Relaxed structures: Fm-3m LaSe(100) on P63/mmc WB2(10-12)

5 cells of LaSe(100) on 2 of WB2(10-12), with [001] along [1-210]; the film is strained by −1.2% and −2.2% in the plane and +0.6% along its normal. The learned potential PET-MAD placed the film on the substrate, for up to three pairs of terminations. DFT then relaxed up to 6 Å on each side of the interface, with the rest of the substrate held and the rest of the film rigid, and the same atoms of each slab alone.

The interface (80 B, 20 La, 20 Se and 40 W atoms), relaxed in r2SCAN+rVV10:
160
Lattice="-6.0117 0 0 -3.0059 -14.8714 0 0 0 38.4" pbc="T T F"
W -6.013 -2.319 7.527
W -3.007 -2.319 7.527
B -4.509 -0.667 7.564
B -1.503 -0.667 7.564
B -6.011 -0.102 7.995
B -3.006 -0.102 7.995
B -7.515 -11.24 8.151
B -4.509 -11.24 8.151
W -6.01 -9.555 8.315
W -3.004 -9.555 8.315
B -7.513 -7.832 8.326
B -4.508 -7.832 8.326
B -6.012 -4.382 8.389
B -3.006 -4.382 8.389
B -4.51 -3.639 8.603
B -1.504 -3.639 8.603
W -7.512 -13.438 8.751
W -4.506 -13.438 8.751
B -6.011 -11.712 8.792
B -3.005 -11.712 8.792
B -6.011 -7.417 9.015
B -3.005 -7.417 9.015
W -4.506 -5.714 9.484
W -1.5 -5.714 9.484
W -4.51 -1.538 9.784
W -1.504 -1.538 9.784
B -6.012 -14.668 9.996
B -3.006 -14.668 9.996
B -6.013 -10.446 10.368
B -3.007 -10.446 10.368
W -7.515 -8.683 10.588
W -4.509 -8.683 10.588
B -4.509 -3.612 10.572
B -1.503 -3.612 10.572
B -7.515 -14.349 10.821
B -4.509 -14.349 10.821
B -6.011 -6.923 10.798
B -3.005 -6.923 10.798
W -6.012 -12.551 11.111
W -3.006 -12.551 11.111
B -6.013 -2.716 11.115
B -3.007 -2.716 11.115
B -7.516 -10.784 11.363
B -4.51 -10.784 11.363
B -4.508 -6.606 11.634
B -1.502 -6.606 11.634
W -6.011 -4.81 11.892
W -3.005 -4.81 11.892
W -6.012 -0.653 12.213
W -3.006 -0.653 12.213
B -7.515 -13.736 12.454
B -4.509 -13.736 12.454
B -7.515 -9.56 12.746
B -4.509 -9.56 12.746
W -6.012 -7.792 13.012
W -3.006 -7.792 13.012
B -6.012 -2.736 12.975
B -3.006 -2.736 12.975
B -6.012 -13.432 13.267
B -3.006 -13.432 13.267
B -4.509 -5.996 13.267
B -1.503 -5.996 13.267
W -7.515 -11.636 13.522
W -4.509 -11.636 13.522
B -4.509 -1.821 13.559
B -1.503 -1.821 13.559
B -6.012 -9.868 13.787
B -3.006 -9.868 13.787
B -6.011 -5.693 14.083
B -3.005 -5.693 14.083
W -4.509 -3.908 14.323
W -1.503 -3.916 14.32
W -7.514 -14.615 14.648
W -4.51 -14.616 14.65
B -6.012 -12.823 14.898
B -3.006 -12.825 14.899
B -6.016 -8.658 15.184
B -3.003 -8.658 15.183
W -4.507 -6.874 15.436
W -1.502 -6.888 15.448
B -4.51 -1.831 15.409
B -1.504 -1.828 15.406
B -7.516 -12.505 15.744
B -4.51 -12.496 15.74
B -6.019 -5.101 15.743
B -2.997 -5.1 15.743
W -6.022 -10.757 15.951
W -2.996 -10.757 15.951
B -6.017 -0.936 15.968
B -3.001 -0.936 15.968
B -7.514 -8.97 16.237
B -4.508 -8.967 16.196
B -4.509 -4.776 16.535
B -1.503 -4.754 16.54
W -6.006 -3.02 16.748
W -3.012 -3.021 16.747
W -6.01 -13.673 17.068
W -3.008 -13.673 17.07
B -7.516 -11.959 17.487
B -4.51 -11.969 17.487
B -7.517 -7.712 17.671
B -4.51 -7.666 17.702
B -6.019 -0.906 17.834
B -3.003 -0.906 17.834
W -6.031 -5.937 17.873
W -2.988 -5.936 17.873
B -6.004 -11.579 18.246
B -3.016 -11.579 18.247
W -4.509 -9.811 18.228
B -4.511 -0.103 18.215
W -7.516 -9.842 18.337
B -4.509 -4.256 18.309
B -1.505 -0.089 18.274
B -6 -8.135 18.499
B -3.02 -8.136 18.501
B -1.503 -4.546 18.869
B -6.009 -3.833 18.933
B -3.01 -3.834 18.933
W -1.505 -2.167 18.932
W -4.509 -2.08 19.065
La -7.513 -13.283 20.241
La -1.503 -7.372 20.787
La -4.508 -10.387 21.149
La -4.508 -4.567 21.222
Se -4.507 -13.326 21.54
La -1.501 -1.45 21.486
Se -7.514 -10.386 21.553
Se -4.508 -1.424 21.628
Se -4.508 -7.474 21.721
Se -1.501 -4.553 21.882
Se -7.513 -13.391 24.549
Se -4.507 -10.415 24.501
Se -7.513 -7.466 24.543
Se -4.508 -4.47 24.534
La -4.507 -13.378 24.62
La -7.513 -10.429 24.642
Se -1.502 -1.495 24.584
La -4.507 -7.448 24.682
La -1.503 -4.493 24.749
La -4.508 -1.486 24.663
La -7.514 -13.391 27.71
Se -4.509 -13.392 27.661
Se -7.515 -10.417 27.661
La -4.508 -10.417 27.71
La -7.514 -7.443 27.71
Se -4.509 -7.443 27.661
La -4.508 -4.468 27.71
Se -1.503 -4.469 27.661
Se -4.509 -1.494 27.661
La -1.502 -1.494 27.71
La -4.512 -13.386 30.573
La -7.518 -10.412 30.573
La -4.512 -7.438 30.573
La -1.506 -4.463 30.573
La -4.512 -1.489 30.573
Se -7.517 -13.386 30.893
Se -4.512 -10.412 30.893
Se -1.506 -7.438 30.893
Se -4.512 -4.463 30.893
Se -1.506 -1.489 30.893

The strained slab of Fm-3m LaSe(100) alone (20 La and 20 Se atoms), relaxed in r2SCAN+rVV10:
40
Lattice="-6.0117 0 0 -3.0059 -14.8714 0 0 0 23.04" pbc="T T F"
Se -4.504 -13.448 6.771
Se -7.509 -10.474 6.771
Se -4.504 -7.499 6.771
Se -1.498 -4.525 6.771
Se -4.504 -1.551 6.771
La -7.509 -13.448 7.112
La -4.503 -10.474 7.112
La -7.509 -7.5 7.112
La -4.503 -4.525 7.112
La -1.497 -1.551 7.112
La -4.502 -13.451 9.926
La -7.508 -10.477 9.926
La -4.502 -7.502 9.926
La -1.496 -4.528 9.926
La -4.502 -1.554 9.926
Se -7.508 -13.451 10.048
Se -4.502 -10.477 10.048
Se -7.508 -7.502 10.048
Se -4.502 -4.528 10.048
Se -1.496 -1.554 10.048
Se -4.501 -13.453 13.009
Se -7.507 -10.479 13.009
Se -4.501 -7.505 13.009
Se -1.495 -4.531 13.009
Se -4.501 -1.556 13.009
La -7.505 -13.453 13.058
La -4.5 -10.479 13.058
La -7.505 -7.505 13.058
La -4.5 -4.53 13.058
La -1.494 -1.556 13.058
La -4.504 -13.448 15.921
La -7.51 -10.474 15.921
La -4.504 -7.5 15.921
La -1.498 -4.525 15.921
La -4.504 -1.551 15.921
Se -7.509 -13.448 16.241
Se -4.503 -10.474 16.241
Se -7.509 -7.499 16.241
Se -4.503 -4.525 16.241
Se -1.498 -1.551 16.241
